Relaxed crystal structures

Fe6ZnInN2 (R-3m), relaxed in r2SCAN:
{"group": "R-3m", "cell": {"a": 5.387, "c": 13.878}, "sites": [["Fe", "9d", 0.5, 0, 0.5], ["Fe", "9e", 0.5, 0, 0], ["Zn", "3a", 0, 0, 0], ["In", "3b", 0, 0, 0.5], ["N", "6c", 0, 0, 0.2503]]}

Mn6ZnInC2 (Fm-3m), relaxed in r2SCAN:
{"group": "Fm-3m", "cell": {"a": 8.062}, "sites": [["Mn", "24d", 0, 0.25, 0.25], ["Zn", "4a", 0, 0, 0], ["In", "4b", 0.5, 0.5, 0.5], ["C", "8c", 0.25, 0.25, 0.25]]}

Fe6PdInN2 (Fm-3m), relaxed in r2SCAN:
{"group": "Fm-3m", "cell": {"a": 7.753}, "sites": [["Fe", "24d", 0, 0.25, 0.25], ["Pd", "4a", 0, 0, 0], ["In", "4b", 0.5, 0.5, 0.5], ["N", "8c", 0.25, 0.25, 0.25]]}

Fe6ZnInH2 (Fm-3m), relaxed in r2SCAN:
{"group": "Fm-3m", "cell": {"a": 7.533}, "sites": [["Fe", "24d", 0, 0.25, 0.25], ["Zn", "4a", 0, 0, 0], ["In", "4b", 0.5, 0.5, 0.5], ["H", "8c", 0.25, 0.25, 0.25]]}

Fe6InGaH2 (Fm-3m), relaxed in r2SCAN:
{"group": "Fm-3m", "cell": {"a": 7.563}, "sites": [["Fe", "24d", 0, 0.25, 0.25], ["Ga", "4a", 0, 0, 0], ["In", "4b", 0.5, 0.5, 0.5], ["H", "8c", 0.25, 0.25, 0.25]]}

Fe6InGaSn2 (R3m), relaxed in r2SCAN:
{"group": "R3m", "cell": {"a": 5.198, "c": 20.307}, "sites": [["Fe", "9b", 0.4956, 0.5044, 0.113], ["Fe", "9b", 0.505, 0.495, 0.8859], ["Ga", "3a", 0, 0, 0.1113], ["Sn", "3a", 0, 0, 0.8962], ["In", "3a", 0, 0, 0.331], ["Sn", "3a", 0, 0, 0.6699]]}

Fe6NiInH2 (Fm-3m), relaxed in r2SCAN:
{"group": "Fm-3m", "cell": {"a": 7.498}, "sites": [["Fe", "24d", 0, 0.25, 0.25], ["Ni", "4a", 0, 0, 0], ["In", "4b", 0.5, 0.5, 0.5], ["H", "8c", 0.25, 0.25, 0.25]]}

Fe6ZnInH2 (P-6m2), relaxed in r2SCAN:
{"group": "P-6m2", "cell": {"a": 5.34, "c": 4.376}, "sites": [["Fe", "3j", 0.8344, 0.1656, 0], ["Fe", "3k", 0.1581, 0.8419, 0.5], ["In", "1c", "1/3", "2/3", 0], ["Zn", "1f", "2/3", "1/3", 0.5], ["H", "2g", 0, 0, 0.2436]]}

Fe6InAlH2 (Fm-3m), relaxed in r2SCAN:
{"group": "Fm-3m", "cell": {"a": 7.569}, "sites": [["Fe", "24d", 0, 0.25, 0.25], ["Al", "4a", 0, 0, 0], ["In", "4b", 0.5, 0.5, 0.5], ["H", "8c", 0.25, 0.25, 0.25]]}

Fe6CuInH2 (Fm-3m), relaxed in r2SCAN:
{"group": "Fm-3m", "cell": {"a": 7.507}, "sites": [["Fe", "24d", 0, 0.25, 0.25], ["Cu", "4a", 0, 0, 0], ["In", "4b", 0.5, 0.5, 0.5], ["H", "8c", 0.25, 0.25, 0.25]]}

MnFe6InH2 (Fm-3m), relaxed in r2SCAN:
{"group": "Fm-3m", "cell": {"a": 7.545}, "sites": [["Fe", "24d", 0, 0.25, 0.25], ["Mn", "4a", 0, 0, 0], ["In", "4b", 0.5, 0.5, 0.5], ["H", "8c", 0.25, 0.25, 0.25]]}

Fe6ZnInH2 (P4/mmm), relaxed in r2SCAN:
{"group": "P4/mmm", "cell": {"a": 3.784, "c": 7.423}, "sites": [["Zn", "1a", 0, 0, 0], ["In", "1b", 0, 0, 0.5], ["Fe", "1c", 0.5, 0.5, 0], ["Fe", "1d", 0.5, 0.5, 0.5], ["Fe", "4i", 0, 0.5, 0.2359], ["H", "2h", 0.5, 0.5, 0.246]]}
